Relaxed surfaces of Cd4BeTe5 (I-4)

Miller indices refer to the conventional cell with roughly a = 10.1 Å, c = 6.4 Å. A slab's termination, or an adsorbate's site, needn't be the most stable one. Unless it was free, the lattice is the bulk crystal's, which may come from another functional.

A (121) slab (3 Be, 12 Cd and 15 Te atoms), relaxed in r2SCAN+rVV10 with the first 10 atoms held:
30
Lattice="7.7386 0 0 -3.8155 11.2007 0 0 0 24.5097" pbc="T T F"
Cd 5.203 6.166 10.843
Te 0.117 7.121 10.878
Te 5.269 3.364 11.155
Cd 2.532 2.714 11.472
Te -1.254 11.17 12.073
Cd 3.831 10.277 12.312
Te 3.62 7.503 12.771
Be 1.308 6.696 12.987
Te 1.349 4.289 13.489
Cd 6.527 3.121 13.667
Te 5.458 2.759 7.145
Te -1.082 10 7.378
Cd 3.162 1.512 7.719
Te 4.135 6.558 8.243
Cd 4.233 9.302 8.489
Te 1.069 2.946 9.075
Be 6.408 2.268 9.205
Cd 1.749 5.628 9.156
Cd 0.065 9.815 9.892
Te 2.616 11.035 9.913
Cd 0.031 10.738 14.493
Te 6.602 0.378 14.611
Te -0.04 7.855 14.683
Cd 4.959 6.876 15.189
Cd 2.981 3.176 15.432
Te 5.404 4.295 16.039
Be -3.28 10.834 16.134
Cd 1.987 8.296 16.314
Te 2.534 0.741 16.684
Te 4.358 8.769 17.353
